Relaxed structures from a DFT study of these cases:
- Ru (P63/mmc)
- pseudomorphic Ru on Ta(110)

They can include metastable forms and reference structures, such as a clean host or a free molecule. Learned potentials proposed many of the starting structures, and made any amorphous part.

Whole layers (RuTa8, net moment 0.6 μB), relaxed in r2SCAN+rVV10 with the first 2 atoms held:
9
Lattice="2.8529 0 0 1.9019 2.6897 0 0 0 38.3" pbc="T T F"
Ta 0 0 2
Ta 0.951 1.345 4.329
Ta 2.852 0.001 6.644
Ta 3.802 1.346 8.975
Ta 2.85 0.001 11.31
Ta 3.801 1.347 13.639
Ta 2.848 0.003 15.962
Ta 3.801 1.346 18.312
Ru 2.85 0.001 20.238

Whole layers (RuTa8), relaxed in PBEsol with the first 2 atoms held:
9
Lattice="2.8418 0 0 1.8946 2.6793 0 0 0 38.1522" pbc="T T F"
Ta 0 0 1.992
Ta 0.947 1.34 4.313
Ta 0 0 6.617
Ta 0.947 1.34 8.937
Ta 2.841 0 11.258
Ta 3.789 1.34 13.576
Ta 2.841 0.001 15.893
Ta 3.787 1.341 18.229
Ru 2.84 0.002 20.142

Whole layers (RuTa8), relaxed in rev-vdW-DF2 with the first 2 atoms held:
9
Lattice="2.8583 0 0 1.9055 2.6948 0 0 0 38.3732" pbc="T T F"
Ta 0 0 2.004
Ta 0.953 1.347 4.338
Ta 0 0 6.655
Ta 0.953 1.347 8.988
Ta 2.858 0 11.324
Ta 3.811 1.348 13.657
Ta 2.858 0.001 15.986
Ta 3.81 1.348 18.334
Ru 2.857 0.001 20.261

Whole layers (RuTa8), relaxed in RPBE with the first 2 atoms held:
9
Lattice="2.8918 0 0 1.9279 2.7264 0 0 0 38.8232" pbc="T T F"
Ta 0 0 2.027
Ta 0.964 1.363 4.388
Ta 1.928 2.726 6.734
Ta 0.964 1.363 9.097
Ta 0 0 11.463
Ta 3.855 1.363 13.823
Ta 2.892 0 16.18
Ta 3.855 1.364 18.559
Ru 2.89 0.001 20.488

Whole layers (Ru2Ta8, net moment 1.3 μB), relaxed in r2SCAN+rVV10 with the first 2 atoms held:
10
Lattice="2.8529 0 0 1.9019 2.6897 0 0 0 38.3" pbc="T T F"
Ta 0 0 2
Ta 0.951 1.345 4.329
Ta 2.852 0.001 6.644
Ta 3.803 1.347 8.975
Ta 0.003 0 11.309
Ta 0.964 1.339 13.639
Ta 1.908 2.689 15.961
Ta 3.748 1.389 18.276
Ru 2.696 0.117 20.342
Ru 1.306 1.099 22.219

Whole layers (Ru2Ta8, net moment 3.1 μB), relaxed in r2SCAN+rVV10 with the first 2 atoms held:
10
Lattice="2.8529 0 0 1.9019 2.6897 0 0 0 38.3" pbc="T T F"
Ta 0 0 2
Ta 0.951 1.345 4.329
Ta 2.852 0.001 6.642
Ta 3.803 1.347 8.974
Ta 2.851 0.002 11.306
Ta 3.802 1.349 13.636
Ta 2.85 0.005 15.966
Ta 3.801 1.351 18.268
Ru 2.851 0.008 20.318
Ru 3.8 1.352 22.318

Whole layers (Ru2Ta8), relaxed in PBEsol with the first 2 atoms held:
10
Lattice="2.8418 0 0 1.8946 2.6793 0 0 0 38.1522" pbc="T T F"
Ta 0 0 1.992
Ta 0.947 1.34 4.313
Ta 1.895 2.678 6.618
Ta 0.948 1.338 8.935
Ta 1.896 2.676 11.257
Ta 0.954 1.332 13.578
Ta 1.901 2.671 15.883
Ta 3.732 1.377 18.201
Ru 2.692 0.103 20.26
Ru 1.325 1.07 22.124

Whole layers (Ru2Ta8), relaxed in rev-vdW-DF2 with the first 2 atoms held:
10
Lattice="2.8583 0 0 1.9055 2.6948 0 0 0 38.3732" pbc="T T F"
Ta 0 0 2.004
Ta 0.953 1.347 4.338
Ta 1.907 2.694 6.656
Ta 0.954 1.346 8.987
Ta 1.909 2.692 11.323
Ta 0.961 1.341 13.657
Ta 1.913 2.69 15.976
Ta 3.752 1.389 18.306
Ru 2.702 0.11 20.376
Ru 1.332 1.08 22.259

Whole layers (Ru2Ta8, net moment 0.4 μB), relaxed in RPBE with the first 2 atoms held:
10
Lattice="2.8918 0 0 1.9279 2.7264 0 0 0 38.8232" pbc="T T F"
Ta 0 0 2.027
Ta 0.964 1.363 4.388
Ta 0 0 6.734
Ta 0.964 1.363 9.095
Ta 1.931 2.724 11.462
Ta 0.975 1.356 13.825
Ta 1.937 2.72 16.173
Ta 3.792 1.409 18.529
Ru 2.724 0.12 20.613
Ru 1.338 1.101 22.509

Whole layers (Ru3Ta8, net moment 0.7 μB), relaxed in r2SCAN+rVV10 with the first 2 atoms held:
11
Lattice="2.8529 0 0 1.9019 2.6897 0 0 0 38.3" pbc="T T F"
Ta 0 0 2
Ta 0.951 1.345 4.329
Ta 0 0 6.643
Ta 3.801 1.347 8.975
Ta 2.852 0.001 11.309
Ta 0.953 1.343 13.634
Ta 1.908 2.686 15.97
Ta 3.779 1.362 18.281
Ru 2.808 0.031 20.321
Ru 1.408 1.019 22.317
Ru 2.829 0.013 24.154

Whole layers (Ru3Ta8, net moment 0.2 μB), relaxed in PBEsol with the first 2 atoms held:
11
Lattice="2.8418 0 0 1.8946 2.6793 0 0 0 38.1522" pbc="T T F"
Ta 0 0 1.992
Ta 0.947 1.34 4.313
Ta 1.897 2.678 6.616
Ta 0.951 1.337 8.936
Ta 1.9 2.675 11.258
Ta 0.957 1.332 13.573
Ta 1.908 2.67 15.902
Ta 3.762 1.359 18.202
Ru 2.788 0.038 20.242
Ru 1.398 1.021 22.225
Ru 2.788 0.038 24.06

Whole layers (Ru3Ta8, net moment 0.3 μB), relaxed in rev-vdW-DF2 with the first 2 atoms held:
11
Lattice="2.8583 0 0 1.9055 2.6948 0 0 0 38.3732" pbc="T T F"
Ta 0 0 2.004
Ta 0.953 1.347 4.338
Ta 0 0 6.655
Ta 3.811 1.348 8.988
Ta 1.906 2.694 11.324
Ta 0.956 1.345 13.653
Ta 1.911 2.691 15.994
Ta 3.773 1.375 18.308
Ru 2.792 0.047 20.359
Ru 1.398 1.034 22.36
Ru 2.794 0.046 24.212

Whole layers (Ru3Ta8, net moment 0.6 μB), relaxed in RPBE with the first 2 atoms held:
11
Lattice="2.8918 0 0 1.9279 2.7264 0 0 0 38.8232" pbc="T T F"
Ta 0 0 2.027
Ta 0.964 1.363 4.388
Ta 0.001 0 6.733
Ta 3.855 1.363 9.096
Ta 1.93 2.725 11.462
Ta 0.97 1.358 13.819
Ta 1.936 2.721 16.189
Ta 3.818 1.389 18.531
Ru 2.828 0.044 20.587
Ru 1.425 1.037 22.615
Ru 2.844 0.033 24.473

Whole layers (RuTa8), relaxed in r2SCAN+rVV10 with the first 2 atoms held:
9
Lattice="2.8529 0 0 1.9019 2.6897 0 0 0 38.3" pbc="T T F"
Ta 0 0 2
Ta 0.951 1.345 4.329
Ta 0 0 6.643
Ta 0.951 1.345 8.974
Ta 2.852 0.001 11.308
Ta 3.802 1.347 13.638
Ta 2.851 0.002 15.939
Ru 3.801 1.347 18.026
Ta 2.851 0.002 20.009

Whole layers (RuTa8), relaxed in PBEsol with the first 2 atoms held:
9
Lattice="2.8418 0 0 1.8946 2.6793 0 0 0 38.1522" pbc="T T F"
Ta 0 0 1.992
Ta 0.947 1.34 4.313
Ta 2.841 0 6.616
Ta 3.788 1.34 8.937
Ta 2.841 0.001 11.258
Ta 3.788 1.34 13.574
Ta 2.841 0 15.875
Ru 0.947 1.34 17.962
Ta 0 0 19.942

Whole layers (RuTa8), relaxed in rev-vdW-DF2 with the first 2 atoms held:
9
Lattice="2.8583 0 0 1.9055 2.6948 0 0 0 38.3732" pbc="T T F"
Ta 0 0 2.004
Ta 0.953 1.347 4.338
Ta 2.858 0 6.654
Ta 3.81 1.348 8.989
Ta 2.857 0.001 11.324
Ta 3.81 1.348 13.653
Ta 2.858 0.001 15.964
Ru 3.811 1.348 18.067
Ta 0 0 20.061

Whole layers (RuTa8), relaxed in RPBE with the first 2 atoms held:
9
Lattice="2.8918 0 0 1.9279 2.7264 0 0 0 38.8232" pbc="T T F"
Ta 0 0 2.027
Ta 0.964 1.363 4.388
Ta 2.891 0.001 6.733
Ta 3.854 1.364 9.096
Ta 2.89 0.002 11.462
Ta 3.854 1.364 13.823
Ta 0 0 16.156
Ru 0.965 1.362 18.28
Ta 1.929 2.726 20.281
